Relaxed structures from a DFT study of SiF2 adsorbed on Mo(321)

They can include metastable forms and reference structures, such as a clean host or a free molecule. Learned potentials proposed many of the starting structures, and made any amorphous part.

A slab (F2Mo66Si), relaxed in rev-vdW-DF2 with the first 30 atoms held:
69
Lattice="9.9571 0 0 -1.9914 11.1768 0 0 0 22.5" pbc="T T F"
Mo 0 0 6
Mo 7.966 1.863 6
Mo 5.974 3.726 6
Mo 3.983 5.588 6
Mo 1.991 7.451 6
Mo 0 9.314 6
Mo 2.987 0.532 6.841
Mo 0.996 2.395 6.841
Mo 8.961 4.258 6.841
Mo 6.97 6.121 6.841
Mo 4.978 7.983 6.841
Mo 2.987 9.846 6.841
Mo 5.974 1.065 7.683
Mo 3.983 2.927 7.683
Mo 1.991 4.79 7.683
Mo 0 6.653 7.683
Mo 7.966 8.516 7.683
Mo 5.974 10.379 7.683
Mo 8.961 1.597 8.525
Mo 6.97 3.46 8.525
Mo 4.978 5.322 8.525
Mo 2.987 7.185 8.525
Mo 0.996 9.048 8.525
Mo -0.996 10.911 8.525
Mo 3.983 0.266 9.366
Mo 1.991 2.129 9.366
Mo 0 3.992 9.366
Mo 7.966 5.854 9.366
Mo 5.974 7.717 9.366
Mo 3.983 9.58 9.366
Mo 6.99 0.793 10.224
Mo 5 2.65 10.219
Mo 3.002 4.509 10.197
Mo 1.019 6.376 10.219
Mo -0.975 8.246 10.214
Mo 6.991 10.103 10.216
Mo 0.043 1.306 11.072
Mo 8.009 3.169 11.077
Mo 6.01 5.023 11.06
Mo 4.027 6.894 11.069
Mo 2.033 8.761 11.068
Mo 0.042 10.62 11.07
Mo 3.028 1.831 11.904
Mo 1.026 3.707 11.91
Mo -0.941 5.578 11.886
Mo 7.009 7.418 11.918
Mo 5.022 9.287 11.908
Mo 3.024 11.15 11.912
Mo 3.969 4.253 12.743
Mo 8.001 0.51 12.779
Mo 6.006 2.365 12.796
Mo 2.011 6.129 12.755
Mo 0.019 7.973 12.773
Mo 8.001 9.832 12.771
Mo 0.997 1.085 13.487
Mo 8.945 2.93 13.492
Mo 6.95 4.774 13.53
Mo 4.95 6.679 13.513
Mo 2.959 8.532 13.479
Mo 0.972 10.409 13.495
Mo 1.966 3.476 14.213
Mo -0.029 5.314 14.209
Mo 7.94 7.156 14.227
Mo 5.964 9.03 14.228
Mo 3.966 10.861 14.236
Mo 4.041 1.543 14.278
Si 5.013 4.178 15.056
F 4.807 2.743 16.033
F 4.597 5.163 16.298

A slab (F2Mo66Si), relaxed in rev-vdW-DF2 with the first 30 atoms held:
69
Lattice="9.9571 0 0 -1.9914 11.1768 0 0 0 22.5" pbc="T T F"
Mo 0 0 6
Mo 7.966 1.863 6
Mo 5.974 3.726 6
Mo 3.983 5.588 6
Mo 1.991 7.451 6
Mo 0 9.314 6
Mo 2.987 0.532 6.841
Mo 0.996 2.395 6.841
Mo 8.961 4.258 6.841
Mo 6.97 6.121 6.841
Mo 4.978 7.983 6.841
Mo 2.987 9.846 6.841
Mo 5.974 1.065 7.683
Mo 3.983 2.927 7.683
Mo 1.991 4.79 7.683
Mo 0 6.653 7.683
Mo 7.966 8.516 7.683
Mo 5.974 10.379 7.683
Mo 8.961 1.597 8.525
Mo 6.97 3.46 8.525
Mo 4.978 5.322 8.525
Mo 2.987 7.185 8.525
Mo 0.996 9.048 8.525
Mo -0.996 10.911 8.525
Mo 3.983 0.266 9.366
Mo 1.991 2.129 9.366
Mo 0 3.992 9.366
Mo 7.966 5.854 9.366
Mo 5.974 7.717 9.366
Mo 3.983 9.58 9.366
Mo 6.991 0.794 10.214
Mo 4.999 2.652 10.215
Mo 3.007 4.519 10.224
Mo 1.017 6.376 10.219
Mo -0.981 8.235 10.197
Mo 6.993 10.102 10.219
Mo 0.041 1.31 11.068
Mo 8.007 3.169 11.07
Mo 6.017 5.031 11.072
Mo 4.026 6.894 11.078
Mo 2.027 8.749 11.061
Mo 0.044 10.619 11.069
Mo 3.03 1.836 11.909
Mo 1.032 3.699 11.912
Mo -0.955 5.556 11.904
Mo 7 7.433 11.91
Mo 5.033 9.303 11.887
Mo 3.025 11.143 11.918
Mo -0.015 7.979 12.743
Mo 7.985 0.521 12.773
Mo 6.009 2.381 12.771
Mo 4.018 4.236 12.779
Mo 2.022 6.091 12.796
Mo 7.985 9.855 12.755
Mo 0.967 1.08 13.479
Mo 8.937 2.958 13.495
Mo 6.971 4.811 13.486
Mo 4.961 6.656 13.492
Mo 2.966 8.499 13.532
Mo 0.966 10.406 13.513
Mo 3.973 1.58 14.229
Mo 1.973 3.409 14.235
Mo 7.94 7.202 14.213
Mo 5.944 9.041 14.209
Mo 3.957 10.881 14.227
Mo 0.057 5.268 14.278
Si 1.029 7.904 15.056
F 0.821 6.463 16.029
F 0.608 8.88 16.304

A slab (F2Mo66Si), relaxed in rev-vdW-DF2 with the first 30 atoms held:
69
Lattice="9.9571 0 0 -1.9914 11.1768 0 0 0 22.5" pbc="T T F"
Mo 0 0 6
Mo 7.966 1.863 6
Mo 5.974 3.726 6
Mo 3.983 5.588 6
Mo 1.991 7.451 6
Mo 0 9.314 6
Mo 2.987 0.532 6.841
Mo 0.996 2.395 6.841
Mo 8.961 4.258 6.841
Mo 6.97 6.121 6.841
Mo 4.978 7.983 6.841
Mo 2.987 9.846 6.841
Mo 5.974 1.065 7.683
Mo 3.983 2.927 7.683
Mo 1.991 4.79 7.683
Mo 0 6.653 7.683
Mo 7.966 8.516 7.683
Mo 5.974 10.379 7.683
Mo 8.961 1.597 8.525
Mo 6.97 3.46 8.525
Mo 4.978 5.322 8.525
Mo 2.987 7.185 8.525
Mo 0.996 9.048 8.525
Mo -0.996 10.911 8.525
Mo 3.983 0.266 9.366
Mo 1.991 2.129 9.366
Mo 0 3.992 9.366
Mo 7.966 5.854 9.366
Mo 5.974 7.717 9.366
Mo 3.983 9.58 9.366
Mo 6.99 0.788 10.22
Mo 5.002 2.649 10.217
Mo 3.006 4.521 10.214
Mo 1.019 6.375 10.218
Mo -0.975 8.239 10.213
Mo 6.99 10.098 10.203
Mo 0.029 1.301 11.055
Mo 8.01 3.167 11.067
Mo 6.015 5.032 11.073
Mo 4.027 6.897 11.073
Mo 2.03 8.755 11.067
Mo 0.045 10.629 11.08
Mo 3.037 1.86 11.902
Mo 1.035 3.694 11.915
Mo -0.952 5.556 11.906
Mo 7.007 7.418 11.915
Mo 5.014 9.289 11.902
Mo 3.012 11.158 11.907
Mo 7.97 0.525 12.736
Mo 5.997 2.389 12.776
Mo 4.016 4.255 12.766
Mo 2.027 6.104 12.774
Mo 0.036 7.957 12.772
Mo 7.981 9.816 12.751
Mo 8.93 2.944 13.498
Mo 6.953 4.805 13.487
Mo 4.953 6.694 13.499
Mo 2.977 8.525 13.491
Mo 0.985 10.386 13.487
Mo 0.977 1.089 13.567
Mo 3.954 1.599 14.222
Mo 1.983 3.454 14.234
Mo -0.019 5.295 14.232
Mo 7.967 7.137 14.225
Mo 3.947 10.896 14.201
Mo 6.01 9.051 14.267
Si -1.702 10.496 15.196
F 6.765 10.382 16.052
F -0.797 9.795 16.354

A slab (F2Mo66Si), relaxed in rev-vdW-DF2 with the first 30 atoms held:
69
Lattice="9.9571 0 0 -1.9914 11.1768 0 0 0 22.5" pbc="T T F"
Mo 0 0 6
Mo 7.966 1.863 6
Mo 5.974 3.726 6
Mo 3.983 5.588 6
Mo 1.991 7.451 6
Mo 0 9.314 6
Mo 2.987 0.532 6.841
Mo 0.996 2.395 6.841
Mo 8.961 4.258 6.841
Mo 6.97 6.121 6.841
Mo 4.978 7.983 6.841
Mo 2.987 9.846 6.841
Mo 5.974 1.065 7.683
Mo 3.983 2.927 7.683
Mo 1.991 4.79 7.683
Mo 0 6.653 7.683
Mo 7.966 8.516 7.683
Mo 5.974 10.379 7.683
Mo 8.961 1.597 8.525
Mo 6.97 3.46 8.525
Mo 4.978 5.322 8.525
Mo 2.987 7.185 8.525
Mo 0.996 9.048 8.525
Mo -0.996 10.911 8.525
Mo 3.983 0.266 9.366
Mo 1.991 2.129 9.366
Mo 0 3.992 9.366
Mo 7.966 5.854 9.366
Mo 5.974 7.717 9.366
Mo 3.983 9.58 9.366
Mo 6.993 0.787 10.218
Mo 4.999 2.651 10.213
Mo 3.007 4.51 10.202
Mo 1.016 6.376 10.22
Mo -0.972 8.238 10.217
Mo 6.989 10.109 10.214
Mo 0.044 1.309 11.073
Mo 8.004 3.166 11.066
Mo 6.019 5.04 11.081
Mo 4.012 6.89 11.055
Mo 2.036 8.755 11.067
Mo 0.04 10.621 11.073
Mo 3.024 1.83 11.915
Mo 1.031 3.701 11.902
Mo -0.971 5.569 11.908
Mo 7.02 7.449 11.902
Mo 5.018 9.282 11.915
Mo 3.031 11.144 11.906
Mo 3.998 4.228 12.749
Mo 1.996 6.114 12.737
Mo 8.001 0.515 12.775
Mo 6.011 2.368 12.772
Mo 0.023 7.977 12.776
Mo 8 9.844 12.766
Mo 0.97 1.107 13.499
Mo 8.951 2.937 13.491
Mo 6.958 4.797 13.488
Mo 2.957 8.532 13.498
Mo 0.979 10.393 13.487
Mo 4.961 6.678 13.567
Mo 3.986 1.548 14.225
Mo -0.037 5.307 14.201
Mo 7.937 7.187 14.222
Mo 5.967 9.042 14.234
Mo 3.964 10.884 14.232
Mo 2.025 3.464 14.267
Si 4.276 4.903 15.192
F 2.791 4.796 16.055
F 5.185 4.197 16.344

A slab (F2Mo66Si), relaxed in rev-vdW-DF2 with the first 30 atoms held:
69
Lattice="9.9571 0 0 -1.9914 11.1768 0 0 0 22.5" pbc="T T F"
Mo 0 0 6
Mo 7.966 1.863 6
Mo 5.974 3.726 6
Mo 3.983 5.588 6
Mo 1.991 7.451 6
Mo 0 9.314 6
Mo 2.987 0.532 6.841
Mo 0.996 2.395 6.841
Mo 8.961 4.258 6.841
Mo 6.97 6.121 6.841
Mo 4.978 7.983 6.841
Mo 2.987 9.846 6.841
Mo 5.974 1.065 7.683
Mo 3.983 2.927 7.683
Mo 1.991 4.79 7.683
Mo 0 6.653 7.683
Mo 7.966 8.516 7.683
Mo 5.974 10.379 7.683
Mo 8.961 1.597 8.525
Mo 6.97 3.46 8.525
Mo 4.978 5.322 8.525
Mo 2.987 7.185 8.525
Mo 0.996 9.048 8.525
Mo -0.996 10.911 8.525
Mo 3.983 0.266 9.366
Mo 1.991 2.129 9.366
Mo 0 3.992 9.366
Mo 7.966 5.854 9.366
Mo 5.974 7.717 9.366
Mo 3.983 9.58 9.366
Mo 6.991 0.787 10.211
Mo 5 2.653 10.198
Mo 3.008 4.513 10.218
Mo 1.014 6.378 10.216
Mo -0.978 8.242 10.219
Mo 6.988 10.109 10.223
Mo 0.036 1.309 11.073
Mo 8.019 3.164 11.068
Mo 6.018 5.035 11.073
Mo 4.022 6.893 11.066
Mo 2.028 8.761 11.072
Mo 0.043 10.618 11.068
Mo 3.017 1.842 11.899
Mo 1.032 3.704 11.909
Mo -0.959 5.555 11.918
Mo 6.998 7.43 11.907
Mo 5.012 9.284 11.91
Mo 3.029 11.161 11.903
Mo 5.986 2.401 12.738
Mo 8.003 0.508 12.785
Mo 3.984 4.248 12.76
Mo 2.001 6.126 12.771
Mo 0.002 7.974 12.769
Mo 7.997 9.834 12.779
Mo 1.017 1.078 13.473
Mo 8.965 2.922 13.541
Mo 6.929 4.813 13.489
Mo 4.936 6.669 13.482
Mo 2.933 8.507 13.482
Mo 0.989 10.4 13.497
Mo 2.005 3.444 14.222
Mo -0.004 5.321 14.222
Mo 7.934 7.162 14.217
Mo 5.939 9.027 14.234
Mo 4.004 10.907 14.247
Mo 3.988 1.586 14.253
Si 6.732 2.045 15.13
F 8.315 2.305 15.723
F 5.994 2.748 16.417
